Relaxed crystal structures

AlSiTe (R-3m), relaxed in r2SCAN:
{"group": "R-3m", "cell": {"a": 4.007, "c": 36.265}, "sites": [["Al", "6c", 0, 0, 0.2439], ["Si", "6c", 0, 0, 0.1768], ["Te", "6c", 0, 0, 0.3872]]}

Al5Sb3Te3 (Pmm2), relaxed in r2SCAN:
{"group": "Pmm2", "cell": {"a": 4.302, "b": 12.907, "c": 6.155}, "sites": [["Al", "1a", 0, 0, 0], ["Al", "2g", 0, 0.3409, 0.011], ["Al", "2h", 0.5, 0.1691, 0.5033], ["Sb", "1c", 0.5, 0, 0.2547], ["Sb", "2g", 0, 0.1719, 0.7578], ["Te", "1b", 0, 0.5, 0.7625], ["Te", "2h", 0.5, 0.3434, 0.2759]]}

La2AlTe (Cmcm), relaxed in r2SCAN:
{"group": "Cmcm", "cell": {"a": 4.716, "b": 24.793, "c": 4.445}, "sites": [["La", "4c", 0, 0.0619, 0.25], ["La", "4c", 0, 0.3239, 0.25], ["Al", "4c", 0, 0.4659, 0.25], ["Te", "4c", 0, 0.1919, 0.25]]}
